Relaxed structures: Rb5AgTe3

Hydrostatic pressure was applied to Rb5AgTe3. The atoms and the lattice relaxed at each pressure.

Rb5AgTe3 (P-62m), unstable to distortion according to a learned potential, relaxed in LDA (SIESTA):
{"group": "P-62m", "cell": {"a": 9.507, "c": 4.998}, "sites": [["Ag", "1a", 0, 0, 0], ["Rb", "2c", "1/3", "2/3", 0], ["Rb", "3g", 0, 0.2651, 0.5], ["Te", "3f", 0, 0.7107, 0]]}

Rb5AgTe3 (P-62m), at 1 GPa, relaxed in r2SCAN (our DFT code):
{"group": "P-62m", "cell": {"a": 9.6, "c": 5.034}, "sites": [["Ag", "1a", 0, 0, 0], ["Rb", "2c", "1/3", "2/3", 0], ["Rb", "3g", 0, 0.2741, 0.5], ["Te", "3f", 0, 0.7103, 0]]}

Rb5AgTe3 (P-62m), at 1 GPa, relaxed in PBEsol (our DFT code):
{"group": "P-62m", "cell": {"a": 9.482, "c": 4.967}, "sites": [["Ag", "1a", 0, 0, 0], ["Rb", "2c", "1/3", "2/3", 0], ["Rb", "3g", 0, 0.2728, 0.5], ["Te", "3f", 0, 0.711, 0]]}

Rb5AgTe3 (P-62m), at 1 GPa, relaxed in LDA (SIESTA):
{"group": "P-62m", "cell": {"a": 9.352, "c": 4.771}, "sites": [["Ag", "1a", 0, 0, 0], ["Rb", "2c", "1/3", "2/3", 0], ["Rb", "3g", 0, 0.2784, 0.5], ["Te", "3f", 0, 0.7071, 0]]}

Rb5AgTe3 (P-62m), at 2 GPa, relaxed in r2SCAN (our DFT code):
{"group": "P-62m", "cell": {"a": 9.45, "c": 4.808}, "sites": [["Ag", "1a", 0, 0, 0], ["Rb", "2c", "1/3", "2/3", 0], ["Rb", "3g", 0, 0.2878, 0.5], ["Te", "3f", 0, 0.7072, 0]]}

Rb5AgTe3 (P-62m), at 2 GPa, relaxed in PBEsol (our DFT code):
{"group": "P-62m", "cell": {"a": 9.337, "c": 4.739}, "sites": [["Ag", "1a", 0, 0, 0], ["Rb", "2c", "1/3", "2/3", 0], ["Rb", "3g", 0, 0.2866, 0.5], ["Te", "3f", 0, 0.7078, 0]]}

Rb5AgTe3 (P-62m), at 2 GPa, relaxed in LDA (SIESTA):
{"group": "P-62m", "cell": {"a": 9.235, "c": 4.582}, "sites": [["Ag", "1a", 0, 0, 0], ["Rb", "2c", "1/3", "2/3", 0], ["Rb", "3g", 0, 0.291, 0.5], ["Te", "3f", 0, 0.7045, 0]]}

Rb5AgTe3 (P-62m), at 4 GPa, relaxed in r2SCAN (our DFT code):
{"group": "P-62m", "cell": {"a": 9.251, "c": 4.481}, "sites": [["Ag", "1a", 0, 0, 0], ["Rb", "2c", "1/3", "2/3", 0], ["Rb", "3g", 0, 0.3076, 0.5], ["Te", "3f", 0, 0.7036, 0]]}

Rb5AgTe3 (P-62m), at 4 GPa, relaxed in PBEsol (our DFT code):
{"group": "P-62m", "cell": {"a": 9.143, "c": 4.403}, "sites": [["Ag", "1a", 0, 0, 0], ["Rb", "2c", "1/3", "2/3", 0], ["Rb", "3g", 0, 0.3072, 0.5], ["Te", "3f", 0, 0.704, 0]]}

Rb5AgTe3 (P-62m), at 4 GPa, relaxed in LDA (SIESTA):
{"group": "P-62m", "cell": {"a": 9.07, "c": 4.305}, "sites": [["Ag", "1a", 0, 0, 0], ["Rb", "2c", "1/3", "2/3", 0], ["Rb", "3g", 0, 0.3088, 0.5], ["Te", "3f", 0, 0.7015, 0]]}
